Relaxed structures from a DFT study of the aqueous equilibrium [In(C4H4O6)(H2O)4]⁺ ⇌ [In(C4H4O6)(OH)(H2O)2] + H2O + H⁺; ligand, in any protonation state: L-tartrate

They can include metastable forms and fragments. Learned potentials proposed many of the starting structures.

A dissolved species (4 C, 14 H, 1 In and 11 O atoms, charge +1, singlet), relaxed in B3LYP-D4 in a continuum of water:
30
pbc="F F F"
In 1.157 -0.543 1.549
O -0.783 -0.184 0.651
C -1.327 -0.843 -0.306
O -1.116 -2.033 -0.585
C -2.307 -0.034 -1.161
O -2.69 -0.741 -2.31
C -1.735 1.377 -1.511
O -1.728 2.212 -0.386
C -0.346 1.295 -2.143
O 0.69 1.574 -1.555
O -0.371 0.865 -3.391
H -3.186 0.176 -0.524
H -2.415 1.814 -2.258
O 1.268 1.684 1.174
O 2.897 -0.845 2.586
O 0.559 -2.703 1.402
O -0.003 -0.312 3.474
O 2.015 -0.754 -0.555
H -2.289 -1.628 -2.253
H -1.298 1.721 0.34
H 0.538 0.792 -3.745
H 2.155 2.06 1.3
H 1.032 1.841 0.228
H 3.595 -0.281 2.219
H -0.058 -2.722 0.62
H 1.291 -3.311 1.203
H -0.816 0.216 3.397
H 0.505 0.085 4.203
H 1.782 0.025 -1.101
H 2.985 -0.806 -0.562

A dissolved species (4 C, 12 H, 1 In and 10 O atoms, charge +1, singlet), relaxed in B3LYP-D4 in a continuum of water:
27
pbc="F F F"
In -0.519 1.804 0.146
O 1.633 1.608 0.026
C 2.202 0.526 -0.363
O 3.421 0.355 -0.422
C 1.29 -0.648 -0.783
O -0.057 -0.178 -0.868
C 1.46 -1.819 0.199
O 1.113 -1.388 1.502
C 0.622 -3.021 -0.254
O -0.684 -2.816 -0.076
O 1.093 -4.021 -0.749
H 1.619 -0.986 -1.777
H 2.512 -2.131 0.154
O -0.525 0.649 2.062
O -0.592 2.557 -1.98
O -2.629 1.072 -0.191
O -0.874 3.698 0.83
H -0.708 -0.902 -0.802
H 1.386 -2.045 2.162
H -1.202 -3.578 -0.405
H 0.008 -0.18 1.932
H -1.407 0.372 2.36
H -1.224 3.281 -2.135
H -0.8 1.876 -2.643
H -3.286 1.79 -0.198
H -2.942 0.434 0.474
H -0.912 3.693 1.799

A dissolved species (4 C, 14 H, 1 In and 11 O atoms, charge +1, singlet), relaxed in B3LYP-D4 in a continuum of water:
30
pbc="F F F"
In 0.461 -0.349 2.029
O -0.718 0.356 0.351
C -1.319 -0.315 -0.562
O -1.597 -1.524 -0.526
C -1.671 0.494 -1.814
O -2.379 -0.281 -2.744
C -0.382 1.11 -2.451
O 0.232 2.037 -1.594
C 0.597 0.011 -2.87
O 1.465 -0.444 -2.143
O 0.398 -0.412 -4.107
H -2.282 1.355 -1.496
H -0.702 1.64 -3.359
O 1.055 1.842 2.115
O 1.536 -0.942 3.67
O -0.43 -2.374 1.69
O -1.389 0.151 3.238
O 2.046 -0.733 0.489
H -2.347 -1.207 -2.44
H 0.196 1.678 -0.685
H 1.013 -1.142 -4.32
H 1.724 2.034 2.794
H 1.418 2.194 1.283
H 2.248 -0.307 3.842
H -0.936 -2.277 0.834
H 0.228 -3.075 1.549
H -1.935 0.862 2.861
H -1.205 0.414 4.156
H 1.789 -0.523 -0.444
H 2.886 -0.274 0.653

A dissolved species (4 C, 14 H, 1 In and 11 O atoms, charge +1, singlet), relaxed in B3LYP-D4 in a continuum of water:
30
pbc="F F F"
In -0.558 0.864 -1.782
O -0.172 -3.171 3.496
C -0.691 -1.952 3.443
O -1.326 -1.443 4.346
C -0.421 -1.219 2.129
O 0.202 -2.024 1.147
C 0.367 0.078 2.416
O 1.568 -0.202 3.101
C 0.646 0.769 1.078
O -0.382 1.064 0.383
O 1.833 0.939 0.742
H -1.405 -0.937 1.728
H -0.272 0.738 3.026
O -0.246 0.491 -3.993
O -2.595 0.617 -1.777
O 1.634 1.264 -1.864
O -0.652 3.111 -2.07
O -0.122 -1.325 -1.485
H -0.377 -3.583 4.358
H 1.112 -2.241 1.412
H 2.298 0.026 2.496
H -1.078 0.376 -4.484
H 0.238 1.198 -4.454
H -2.987 1.087 -2.529
H 1.933 1.194 -0.91
H 2.137 0.599 -2.364
H -1.454 3.423 -2.523
H 0.097 3.493 -2.56
H 0.658 -1.643 -1.969
H 0.016 -1.59 -0.537

A dissolved species (4 C, 12 H, 1 In and 10 O atoms, charge +1, singlet), relaxed in B3LYP-D4 in a continuum of water:
27
pbc="F F F"
In -0.934 -0.858 -0.473
O -1.833 0.982 0.225
C -1.05 2.006 0.215
O -1.385 3.135 0.588
C 0.398 1.781 -0.286
O 0.575 0.536 -0.922
C 1.368 1.952 0.903
O 0.927 1.127 1.989
C 2.817 1.55 0.555
O 2.956 0.535 -0.271
O 3.774 2.108 1.068
H 0.615 2.598 -0.996
H 1.376 3.004 1.217
O -2.623 -2.144 0.132
O 0.164 -2.577 -1.354
O -1.955 -0.713 -2.459
O -0.105 -1.29 1.556
H 1.403 1.362 2.801
H 2.011 0.312 -0.646
H -2.425 -2.754 0.865
H -3.008 -2.687 -0.578
H -0.098 -3.448 -1.007
H 1.13 -2.524 -1.243
H -2.42 -1.515 -2.758
H -2.608 0.007 -2.507
H 0.393 -0.465 1.815
H 0.537 -2.02 1.571

A dissolved species (4 C, 10 H, 1 In and 9 O atoms, charge +1, singlet), relaxed in B3LYP-D4 in a continuum of water:
24
pbc="F F F"
In 1.078 0.015 0.557
O -0.87 0.436 1.344
C -2.014 0.172 0.809
O -3.026 -0.1 1.459
C -2.166 0.275 -0.726
O -3.376 -0.304 -1.14
C -1.007 -0.317 -1.569
O 0.167 0.502 -1.452
C -0.613 -1.74 -1.135
O 0.347 -1.831 -0.273
O -1.233 -2.701 -1.586
H -2.164 1.363 -0.94
H -1.331 -0.341 -2.618
O 1.735 2.058 1.036
O 1.768 -0.703 2.512
O 3.102 -0.351 -0.219
H -3.907 -0.436 -0.331
H -0.021 1.431 -1.681
H 1.007 2.682 1.206
H 2.305 2.481 0.369
H 2.3 -1.518 2.491
H 1.053 -0.861 3.154
H 3.133 -0.594 -1.162
H 3.735 0.381 -0.105

A dissolved species (4 C, 12 H, 1 In and 10 O atoms, charge +1, singlet), relaxed in B3LYP-D4 in a continuum of water:
27
pbc="F F F"
In 0.377 0.609 1.221
O 1.932 0.849 -0.272
C 1.493 0.791 -1.481
O 2.218 0.864 -2.481
C -0.039 0.617 -1.671
O -0.784 0.74 -0.5
C -0.287 -0.747 -2.357
O 0.2 -1.812 -1.544
C -1.788 -0.912 -2.598
O -2.38 -1.888 -1.921
O -2.415 -0.193 -3.351
H -0.333 1.39 -2.405
H 0.209 -0.757 -3.338
O 1.925 0.615 2.82
O 0.251 2.793 1.735
O 0.598 -1.622 1.115
O -1.155 0.288 2.8
H 0.636 -2.485 -2.09
H -1.703 -2.354 -1.384
H 2.748 0.163 2.566
H 1.64 0.201 3.654
H -0.555 3.233 1.413
H 0.313 3.006 2.683
H -0.055 -2.124 1.63
H 0.435 -1.842 0.16
H -1.74 1.051 2.952
H -1.741 -0.473 2.643

A dissolved species (4 C, 12 H, 1 In and 10 O atoms, charge +1, singlet), relaxed in B3LYP-D4 in a continuum of water:
27
pbc="F F F"
In 0.082 -0.956 0.02
O 2.092 2.322 -1.77
C 1.532 1.52 -1.017
O 1.427 0.258 -1.237
C 0.868 2.025 0.271
O 0.864 0.923 1.179
C -0.574 2.547 0.045
O -0.516 3.825 -0.538
C -1.505 1.624 -0.769
O -2.246 2.158 -1.6
O -1.522 0.361 -0.509
H 1.463 2.851 0.684
H -1.033 2.602 1.052
O 1.78 -2.229 0.644
O 0.269 -2.032 -1.996
O -0.419 -1.239 2.245
O -1.566 -2.527 -0.059
H 0.45 1.168 2.025
H -1.231 3.854 -1.202
H 2.143 -2.78 -0.071
H 1.602 -2.832 1.388
H 1.071 -1.754 -2.47
H 0.284 -3.004 -1.984
H -0.689 -2.144 2.477
H -1.147 -0.667 2.543
H -1.246 -3.443 0.009
H -2.231 -2.431 0.644

A dissolved species (4 C, 14 H, 1 In and 11 O atoms, charge +1, singlet), relaxed in B3LYP-D4 in a continuum of water:
30
pbc="F F F"
In -0.192 -1.113 0.795
O -0.074 1.142 0.772
C -0.827 1.818 -0.013
O -2.073 1.784 -0.013
C -0.093 2.638 -1.073
O -0.863 3.709 -1.565
C 0.377 1.709 -2.256
O 1.348 2.361 -3.038
C 0.858 0.362 -1.719
O -0.07 -0.447 -1.361
O 2.079 0.152 -1.585
H 0.814 3.062 -0.618
H -0.503 1.534 -2.891
O 0.454 -0.412 2.887
O -2.363 -0.73 0.821
O -0.716 -2.806 2.227
O 1.961 -1.517 0.486
O -0.621 -2.946 -0.505
H -1.769 3.388 -1.713
H 2.213 2.238 -2.61
H 1.207 -0.885 3.28
H 0.715 0.524 2.843
H -2.779 -0.894 1.685
H -2.482 0.243 0.618
H -0.193 -3.62 2.124
H -0.651 -2.571 3.169
H 2.219 -0.97 -0.315
H 2.525 -1.221 1.22
H -0.303 -2.75 -1.404
H -0.197 -3.782 -0.249

A dissolved species (4 C, 14 H, 1 In and 11 O atoms, charge +1, singlet), relaxed in B3LYP-D4 in a continuum of water:
30
pbc="F F F"
In -0.245 1.163 0.471
O -2.001 -0.167 1.083
C -1.71 -1.408 1.174
O -2.526 -2.314 1.412
C -0.217 -1.765 0.956
O 0.616 -0.659 1.042
C -0.088 -2.504 -0.41
O -0.833 -1.831 -1.41
C 1.391 -2.542 -0.769
O 1.931 -1.767 -1.541
O 2.041 -3.499 -0.12
H 0.045 -2.506 1.733
H -0.452 -3.536 -0.293
O -0.176 3.296 -0.372
O 1.295 2.064 1.885
O -1.585 2.382 1.855
O 1.593 1.018 -1.009
O -1.347 0.806 -1.475
H -0.88 -2.372 -2.213
H 2.996 -3.458 -0.325
H 0.636 3.509 -0.863
H -0.907 3.493 -0.982
H 1.423 3.023 1.797
H 2.177 1.669 1.779
H -1.753 3.304 1.596
H -2.455 1.958 1.946
H 1.481 1.496 -1.846
H 1.688 0.072 -1.257
H -0.922 1.243 -2.231
H -1.217 -0.168 -1.613

A dissolved species (4 C, 14 H, 1 In and 11 O atoms, charge +1, singlet), relaxed in B3LYP-D4 in a continuum of water:
30
pbc="F F F"
In -0.455 -0.579 -0.491
O 0.382 1.426 -0.861
C 1.212 2.157 -0.216
O 2.05 2.896 -0.753
C 1.129 2.195 1.324
O 2.287 2.784 1.864
C 0.87 0.838 2.011
O -0.482 0.485 1.738
C 1.819 -0.275 1.534
O 1.373 -1.046 0.606
O 2.944 -0.371 2.035
H 0.237 2.811 1.549
H 1.014 0.983 3.091
O -1.895 -1.774 0.809
O -0.076 -2.916 -0.835
O 1.013 -0.731 -2.31
O -1.844 -0.951 -2.238
O -2.362 0.792 -0.25
H 2.738 3.222 1.116
H -0.787 -0.174 2.384
H -1.904 -2.707 0.534
H -2.816 -1.465 0.763
H 0.842 -3.139 -0.608
H -0.201 -3.227 -1.746
H 0.775 -1.321 -3.044
H 1.122 0.153 -2.699
H -1.56 -1.645 -2.856
H -2.752 -1.182 -1.976
H -2.19 1.356 0.523
H -2.482 1.404 -0.995

A dissolved species (4 C, 10 H, 1 In and 9 O atoms, charge +1, singlet), relaxed in B3LYP-D4 in a continuum of water:
24
pbc="F F F"
In 1.076 0.014 0.558
O -0.87 0.428 1.352
C -2.016 0.173 0.817
O -3.029 -0.093 1.468
C -2.169 0.278 -0.718
O -3.382 -0.297 -1.131
C -1.014 -0.317 -1.563
O 0.162 0.499 -1.45
C -0.621 -1.741 -1.128
O 0.345 -1.832 -0.272
O -1.247 -2.701 -1.574
H -2.163 1.366 -0.93
H -1.34 -0.343 -2.611
O 1.722 2.061 1.034
O 1.77 -0.714 2.506
O 3.1 -0.339 -0.229
H -3.914 -0.423 -0.322
H -0.024 1.427 -1.681
H 0.989 2.681 1.201
H 2.291 2.487 0.367
H 2.409 -1.448 2.468
H 1.056 -1.006 3.1
H 3.131 -0.54 -1.181
H 3.739 0.38 -0.08

A dissolved species with 12 outer waters (4 C, 36 H, 1 In and 22 O atoms, charge +1, singlet), relaxed in B3LYP-D4 in a continuum of water:
63
pbc="F F F"
In -0.229 -0.391 -0.885
O -1.027 1.465 0.002
C -0.241 2.481 -0.065
O -0.52 3.603 0.385
C 1.137 2.247 -0.719
O 1.207 1.045 -1.413
C 2.212 2.32 0.401
O 1.964 1.426 1.47
C 3.569 1.96 -0.204
O 4.226 0.995 0.42
O 4.029 2.498 -1.196
H 1.315 3.106 -1.391
H 2.281 3.355 0.773
O -1.825 -1.571 -0.041
O 0.974 -1.961 -1.949
O -1.501 -0.256 -2.693
O 0.885 -0.931 1.004
H 1.505 1.865 2.259
H 3.68 0.715 1.19
H -1.797 -1.81 0.909
H -2.352 -2.222 -0.598
H 1.512 -2.47 -1.292
H 1.639 -1.464 -2.519
H -1.419 -1.103 -3.2
H -2.47 -0.194 -2.456
H 1.382 -0.094 1.233
H 1.544 -1.646 0.822
O 0.771 2.365 3.579
H 0.479 1.548 4.051
H -0.079 2.818 3.359
O -2.694 0.849 2.074
H -2.3 0.029 2.429
H -2.098 1.096 1.328
O -0.26 0.121 4.818
H 0.371 -0.43 5.306
H -0.62 -0.468 4.119
O -4.098 -0.325 -2.058
H -4.375 -0.06 -1.139
H -4.736 0.084 -2.662
O -1.704 3.416 2.88
H -1.413 3.581 1.954
H -2.162 2.552 2.817
O -1.173 -1.55 2.689
H -1.132 -2.429 3.095
H -0.317 -1.423 2.214
O 5.177 0.482 -2.909
H 5.752 -0.099 -2.387
H 4.946 1.214 -2.301
O -4.858 0.326 0.456
H -4.104 0.471 1.082
H -5.373 -0.397 0.844
O 2.494 -0.263 -3.313
H 3.466 -0.166 -3.207
H 2.116 0.411 -2.688
O -1.115 -2.805 -3.58
H -0.255 -2.778 -3.108
H -0.93 -3.133 -4.473
O 2.419 -2.999 0.126
H 3.384 -2.926 0.054
H 2.251 -3.885 0.487
O -3.236 -2.972 -1.744
H -3.717 -2.149 -1.985
H -2.562 -3.07 -2.452

A dissolved species with 12 outer waters (4 C, 34 H, 1 In and 21 O atoms, charge +1, singlet), relaxed in B3LYP-D4 in a continuum of water:
60
pbc="F F F"
In 0.036 0.423 -0.549
O -1.863 0.846 0.47
C -3.034 0.459 0.105
O -3.898 0.027 0.88
C -3.409 0.597 -1.381
O -4.635 -0.037 -1.647
C -2.332 0.08 -2.377
O -1.178 0.91 -2.354
C -1.88 -1.35 -2.048
O -0.859 -1.438 -1.264
O -2.499 -2.318 -2.498
H -3.486 1.685 -1.566
H -2.781 0.089 -3.38
O 0.674 2.423 0.075
O 0.844 -0.492 1.267
O 1.849 0.22 -1.715
H -5.015 -0.28 -0.782
H -1.386 1.873 -2.642
H 0.693 2.509 1.09
H 1.623 2.544 -0.194
H 0.995 -1.492 1.281
H 0.247 -0.272 2.038
H 2.225 -0.714 -1.791
H 2.559 0.812 -1.353
O -1.051 4.475 -0.725
H -0.568 5.314 -0.758
H -0.396 3.81 -0.416
O 5.058 -0.173 3.612
H 4.7 -0.635 4.387
H 5.58 -0.847 3.148
O 1.261 -3.071 1.409
H 1.074 -3.447 0.512
H 2.197 -3.26 1.58
O 0.923 2.579 2.673
H 1.783 2.099 2.669
H 0.281 1.927 3.023
O -0.94 0.506 3.006
H -1.603 -0.07 3.445
H -1.406 0.756 2.172
O 3.122 0.998 2.041
H 3.797 0.542 2.598
H 2.454 0.323 1.798
O -1.704 3.311 -3.056
H -1.461 3.845 -2.252
H -1.117 3.619 -3.764
O 3.304 2.072 -0.421
H 4.068 2.62 -0.653
H 3.454 1.721 0.496
O -1.492 -4.935 -2.38
H -2.065 -5.462 -1.803
H -1.892 -4.034 -2.381
O 0.652 -3.657 -1.156
H 0.078 -4.348 -1.554
H 0.073 -2.856 -1.188
O -3.293 -0.903 3.471
H -3.519 -0.596 2.563
H -3.268 -1.87 3.407
O 2.8 -2.212 -2.009
H 3.536 -2.394 -1.405
H 2.088 -2.85 -1.752

A dissolved species with 12 outer waters (4 C, 38 H, 1 In and 23 O atoms, charge +1, singlet), relaxed in B3LYP-D4 in a continuum of water:
66
pbc="F F F"
In 0.609 -1.398 0.422
O -1.446 -1.518 -0.355
C -1.842 -2.158 -1.398
O -1.327 -3.181 -1.866
C -3.047 -1.522 -2.099
O -3.361 -2.192 -3.291
C -2.816 0.009 -2.325
O -2.896 0.708 -1.109
C -1.486 0.291 -3.024
O -0.524 0.788 -2.443
O -1.459 -0.085 -4.276
H -3.898 -1.575 -1.397
H -3.629 0.361 -2.977
O 0.167 0.762 0.276
O 2.618 -1.433 0.999
O 0.55 -3.616 0.154
O -0.23 -1.541 2.448
O 1.303 -1.269 -1.755
H -2.699 -2.898 -3.407
H -2.32 0.253 -0.464
H -0.529 0.024 -4.681
H 0.966 1.345 0.459
H -0.133 0.953 -0.641
H 2.8 -0.822 1.741
H 0.048 -3.776 -0.677
H 1.481 -3.953 0.06
H -1.234 -1.495 2.418
H 0.054 -0.802 3.056
H 0.85 -0.521 -2.192
H 2.271 -1.049 -1.755
O -1.069 2.566 3.306
H -1.275 3.155 4.048
H -0.597 3.138 2.641
O 0.304 4.082 1.532
H -0.203 4.249 0.723
H 1.051 3.5 1.251
O -4.733 2.134 0.361
H -4.626 3.078 0.169
H -4.148 1.674 -0.282
O -3.438 1.225 2.657
H -3.878 1.629 1.874
H -2.615 1.741 2.805
O 0.894 0.091 -5.373
H 1.293 0.97 -5.264
H 1.507 -0.514 -4.924
O 3.866 -0.686 -1.177
H 4.605 -1.272 -1.396
H 3.52 -0.975 -0.274
O 2.974 0.609 2.937
H 3.688 0.758 3.574
H 2.134 0.595 3.458
O 4.071 2.034 -1.122
H 4.055 1.049 -1.216
H 3.745 2.376 -1.968
O 2.242 2.262 0.886
H 2.914 2.24 0.158
H 2.623 1.745 1.637
O 0.497 0.487 4.036
H -0.07 1.274 3.812
H 0.377 0.329 4.985
O 3.193 -3.996 0.386
H 3.75 -3.986 -0.407
H 3.154 -3.051 0.69
O -2.855 -1.367 2.12
H -2.709 -1.416 1.157
H -3.081 -0.415 2.298

A dissolved species with 12 outer waters (4 C, 38 H, 1 In and 23 O atoms, charge +1, singlet), relaxed in B3LYP-D4 in a continuum of water:
66
pbc="F F F"
In -0.375 -0.419 -0.787
O -0.549 1.816 -0.832
C 0.471 2.584 -0.757
O 0.413 3.811 -0.568
C 1.843 1.923 -0.893
O 1.661 0.568 -1.285
C 2.621 2.043 0.429
O 1.767 1.666 1.507
C 3.894 1.15 0.47
O 3.822 0.014 -0.119
O 4.877 1.56 1.109
H 2.405 2.46 -1.674
H 2.925 3.092 0.55
O -0.939 -2.529 -0.255
O 0.827 -1.788 -2.229
O -1.616 -0.327 -2.576
O 0.595 -0.648 1.204
H 2.093 2.058 2.367
H 2.483 0.086 -0.935
H -1.326 -2.614 0.641
H -1.428 -3.145 -0.863
H 1.315 -2.551 -1.801
H 1.503 -1.27 -2.695
H -1.631 -1.175 -3.101
H -2.563 -0.016 -2.468
H 1.041 0.222 1.428
H 1.34 -1.308 1.179
O -2.252 -0.04 0.432
H -2.265 -0.627 1.219
H -2.436 0.88 0.772
O 0.237 -5.851 -1.335
H 0.91 -5.158 -1.137
H 0.186 -6.393 -0.533
O 2.533 2.827 3.755
H 1.792 3.469 3.909
H 2.527 2.234 4.521
O 2.099 -3.806 -1.052
H 2.909 -4.056 -1.524
H 2.404 -3.337 -0.233
O 0.508 4.623 3.961
H -0.055 4.522 3.154
H -0.092 4.47 4.707
O -1.978 -4.394 -1.87
H -1.24 -5.035 -1.686
H -2.805 -4.849 -1.649
O -1.052 4.356 1.705
H -0.551 4.233 0.862
H -1.55 5.179 1.583
O 2.774 -2.208 1.023
H 3.209 -2.501 1.839
H 3.311 -1.453 0.676
O -4.075 0.634 -2.387
H -4.585 0.231 -1.668
H -3.806 1.525 -2.048
O -3.017 2.385 1.327
H -2.299 3.011 1.577
H -3.277 2.704 0.438
O -1.282 -2.645 -3.893
H -1.658 -3.33 -3.294
H -0.377 -2.527 -3.541
O -1.626 -1.917 2.339
H -1.843 -2.205 3.238
H -0.743 -1.496 2.377
O -2.998 2.923 -1.414
H -2.937 3.746 -1.921
H -2.07 2.613 -1.275

A dissolved species (4 C, 13 H, 1 In and 11 O atoms, singlet), relaxed in B3LYP-D4 in a continuum of water:
29
pbc="F F F"
In -1.408 -1.126 0.625
O -0.502 0.818 0.542
C 0.641 1.204 0.977
O 1.213 0.75 1.986
C 1.334 2.257 0.098
O 0.411 3.112 -0.541
C 2.232 1.546 -0.962
O 3.355 0.947 -0.361
C 1.409 0.507 -1.747
O 0.369 0.906 -2.337
O 1.812 -0.686 -1.688
H 1.988 2.874 0.73
H 2.552 2.338 -1.662
O -2.598 -2.793 0.753
O -3.236 0.062 1.271
O -1.747 -0.601 -1.551
O 0.469 -2.204 0.011
O -0.58 -1.087 2.728
H -2.113 -3.56 0.413
H 0.985 -1.693 -0.676
H -1.865 -1.377 -2.124
H -3.181 1.013 1.077
H 0.195 -0.457 2.651
H -0.014 2.593 -1.251
H -0.981 -0.085 -1.934
H 3.276 -0.009 -0.553
H 0.275 -3.07 -0.383
H -0.224 -1.937 3.034
H -4.07 -0.242 0.874

A dissolved species (4 C, 9 H, 1 In and 9 O atoms, singlet), relaxed in B3LYP-D4 in a continuum of water:
23
pbc="F F F"
In 1.031 -0.29 -0.022
O 0.179 0.699 1.748
C -1.063 0.371 1.887
O -1.806 0.85 2.755
C -1.614 -0.655 0.865
O -0.615 -1.51 0.386
C -2.321 0.074 -0.321
O -3.574 0.584 0.085
C -1.5 1.186 -1.008
O -0.257 0.977 -1.264
O -2.1 2.224 -1.326
H -2.403 -1.23 1.38
H -2.456 -0.709 -1.091
O 2.623 -1.377 1.105
O 1.777 -1.332 -1.854
O 2.616 1.244 -0.298
H -3.661 1.456 -0.346
H 3.391 -1.663 0.58
H 2.298 -2.175 1.558
H 2.729 -1.226 -2.027
H 1.327 -1.044 -2.668
H 2.272 2.094 -0.625
H 3.13 1.454 0.502

A dissolved species (4 C, 13 H, 1 In and 11 O atoms, singlet), relaxed in B3LYP-D4 in a continuum of water:
29
pbc="F F F"
In -1.386 -1.232 0.482
O -0.531 0.746 0.431
C 0.596 1.153 0.885
O 1.162 0.706 1.901
C 1.286 2.223 0.023
O 0.36 3.035 -0.664
C 2.255 1.536 -0.992
O 3.382 0.997 -0.343
C 1.503 0.449 -1.782
O 0.47 0.795 -2.415
O 1.945 -0.727 -1.677
H 1.89 2.87 0.674
H 2.563 2.331 -1.693
O -2.42 -3 0.596
O -3.293 -0.018 0.804
O -1.517 -0.918 -1.747
O 0.51 -2.28 -0.088
O -0.603 -1.165 2.608
H -3.283 -2.849 1.011
H 1.072 -2.475 0.679
H -0.815 -0.287 -2.081
H -3.139 0.859 1.195
H 0.162 -0.521 2.542
H -0.022 2.49 -1.38
H -2.368 -0.557 -2.042
H 3.346 0.035 -0.511
H 1.074 -1.74 -0.713
H -0.242 -2.007 2.93
H -3.956 -0.45 1.37

A dissolved species (4 C, 13 H, 1 In and 11 O atoms, singlet), relaxed in B3LYP-D4 in a continuum of water:
29
pbc="F F F"
In -1.306 -1.257 0.563
O -0.499 0.735 0.513
C 0.617 1.181 0.959
O 1.207 0.751 1.969
C 1.258 2.276 0.092
O 0.295 3.062 -0.575
C 2.229 1.623 -0.942
O 3.383 1.118 -0.314
C 1.498 0.514 -1.723
O 0.448 0.83 -2.344
O 1.977 -0.648 -1.622
H 1.852 2.939 0.735
H 2.501 2.429 -1.646
O -2.278 -3.062 0.637
O -3.213 -0.146 1.145
O -1.559 -0.867 -1.655
O 0.606 -2.258 -0.042
O -0.49 -1.191 2.672
H -3.107 -2.969 1.131
H 1.136 -1.712 -0.692
H -0.848 -0.251 -1.995
H -4.016 -0.458 0.693
H 0.251 -0.521 2.607
H -0.085 2.508 -1.284
H -2.406 -0.452 -1.884
H 3.37 0.154 -0.478
H 0.443 -3.112 -0.474
H -0.09 -2.027 2.967
H -3.176 0.813 0.986

A dissolved species (4 C, 11 H, 1 In and 10 O atoms, singlet), relaxed in B3LYP-D4 in a continuum of water:
26
pbc="F F F"
In -0.847 -0.828 1.241
O 0.253 0.968 1.7
C 0.634 1.743 0.756
O 1.33 2.757 0.931
C 0.181 1.419 -0.683
O -0.421 0.123 -0.778
C 1.346 1.524 -1.707
O 1.903 2.812 -1.721
C 2.374 0.386 -1.479
O 1.843 -0.786 -1.436
O 3.581 0.634 -1.364
H -0.577 2.173 -0.948
H 0.906 1.34 -2.701
O 1.147 -1.87 0.958
O -2.769 0.371 1.036
O -1.278 -1.559 3.1
O -1.75 -2.472 -0.016
H -3.102 0.439 0.125
H 1.582 -1.589 0.111
H -1.859 -2.236 -0.954
H -1.73 -2.413 3.018
H 1.992 3.095 -0.787
H 0.31 -0.459 -1.182
H -2.629 -2.759 0.287
H -3.511 0.028 1.564
H 1.092 -2.84 0.928

A dissolved species (4 C, 9 H, 1 In and 9 O atoms, singlet), relaxed in B3LYP-D4 in a continuum of water:
23
pbc="F F F"
In -0.201 -0.41 -1.359
O 0.976 -1.747 -0.094
C 0.989 -1.523 1.175
O 1.721 -2.103 1.981
C 0.045 -0.42 1.682
O -1.055 -0.354 0.768
C 0.742 0.96 1.792
O 1.561 0.978 2.935
C 1.542 1.402 0.546
O 1.013 1.243 -0.613
O 2.638 1.942 0.742
H -0.32 -0.693 2.681
H -0.074 1.702 1.891
O -1.876 1.048 -1.767
O 0.485 -0.666 -3.269
O -1.731 -2.035 -1.667
H -1.665 0.369 0.996
H 2.38 1.44 2.671
H -2.15 1.063 -2.701
H -1.635 1.966 -1.551
H 1.249 -0.087 -3.414
H -2.254 -1.96 -2.483
H -2.377 -2.114 -0.944

A dissolved species (4 C, 13 H, 1 In and 11 O atoms, singlet), relaxed in B3LYP-D4 in a continuum of water:
29
pbc="F F F"
In 0.671 -1.381 -0.078
O -0.52 -0.481 1.523
C -1.336 0.483 1.341
O -1.983 1.028 2.253
C -1.533 0.994 -0.095
O -0.618 0.376 -0.993
C -1.404 2.542 -0.176
O -2.371 3.178 0.619
C 0.054 2.974 0.125
O 0.296 3.815 1.002
O 0.929 2.381 -0.606
H -2.558 0.722 -0.393
H -1.597 2.821 -1.225
O 1.292 -2.331 2.058
O 1.851 -2.971 -0.682
O 1.189 -0.996 -2.383
O 2.208 0.208 0.343
O -1.213 -2.607 -0.433
H 1.885 1.103 0.049
H 1.959 -3.596 0.05
H 0.429 -0.795 -2.953
H -2.01 -2.071 -0.591
H 0.994 -1.739 2.767
H -2.41 2.689 1.469
H -1.151 -3.217 -1.188
H 0.088 1.074 -1.154
H 3.052 0.058 -0.114
H 1.561 -1.827 -2.722
H 2.249 -2.433 2.186

A dissolved species (4 C, 11 H, 1 In and 10 O atoms, singlet), relaxed in B3LYP-D4 in a continuum of water:
26
pbc="F F F"
In 0.059 -0.072 -0.904
O -1.367 1.379 0.093
C -0.884 1.842 1.19
O -1.513 2.568 1.978
C 0.567 1.413 1.51
O 1.278 1.11 0.351
C 0.584 0.198 2.489
O 0.225 0.596 3.796
C -0.274 -1.006 2.053
O -0.954 -1.569 2.926
O -0.216 -1.402 0.832
H 1.04 2.248 2.056
H 1.631 -0.162 2.473
O 2.228 -0.089 -1.905
O 0.353 -2.092 -1.915
O -2.111 -0.675 -1.533
O -0.189 1.108 -2.801
H 2.79 0.39 -1.272
H 0.292 -2.066 -2.885
H 0.544 0.983 -3.429
H -2.337 -1.606 -1.367
H -0.364 -0.105 4.136
H -0.282 -2.771 -1.63
H -1.005 0.911 -3.293
H -2.715 -0.157 -0.973
H 2.619 -0.975 -1.977

A dissolved species with 12 outer waters (4 C, 37 H, 1 In and 23 O atoms, singlet), relaxed in B3LYP-D4 in a continuum of water:
65
pbc="F F F"
In -0.039 -0.518 1.398
O 0.903 1.448 1.182
C 2.134 1.774 1.343
O 2.915 1.238 2.146
C 2.63 2.871 0.389
O 1.612 3.803 0.078
C 3.177 2.231 -0.922
O 4.351 1.497 -0.677
C 2.105 1.356 -1.597
O 0.981 1.883 -1.829
O 2.418 0.158 -1.828
H 3.455 3.416 0.868
H 3.388 3.077 -1.601
O -0.96 -2.386 1.54
O -1.74 0.498 2.362
O -0.794 0.035 -0.641
O 1.72 -1.42 0.32
O 1.158 -0.54 3.269
H -0.501 -3.007 0.944
H 2.001 -0.891 -0.464
H -0.218 0.704 -1.083
H -2.631 0.211 1.984
H 1.949 0.017 3.056
H 1.016 3.372 -0.569
H -1.736 0.341 -0.777
H 4.175 0.592 -0.999
H 1.451 -2.311 -0.033
H 1.477 -1.439 3.576
H -1.68 1.473 2.173
O -3.304 0.643 -1.243
H -3.481 1.534 -1.582
H -3.376 0.027 -2.021
O -3.532 -2.864 1.102
H -3.842 -3.412 1.839
H -2.558 -2.71 1.279
O 1.064 -1.056 -3.948
H 1.587 -0.679 -3.203
H 0.449 -0.322 -4.168
O -0.686 1.169 -3.961
H -0.128 1.452 -3.201
H -1.477 0.784 -3.552
O 0.596 -3.704 -0.535
H 0.078 -3.321 -1.289
H 1.042 -4.493 -0.875
O -3.26 -1.225 -3.2
H -2.391 -1.648 -2.989
H -3.174 -0.907 -4.111
O 1.79 -2.991 4.069
H 0.85 -3.315 4.105
H 2.114 -3.036 4.981
O -4.052 -0.198 1.299
H -3.979 -1.184 1.238
H -3.913 0.116 0.377
O -0.817 -2.206 -2.316
H -0.139 -1.916 -2.979
H -0.806 -1.466 -1.667
O -1.274 3.066 1.65
H -0.417 2.73 1.308
H -1.782 3.312 0.862
O -0.833 -3.651 3.875
H -0.927 -3.149 3.012
H -1.365 -3.155 4.515
O 2.655 6.119 -1.072
H 2.306 6.857 -0.551
H 2.266 5.316 -0.657
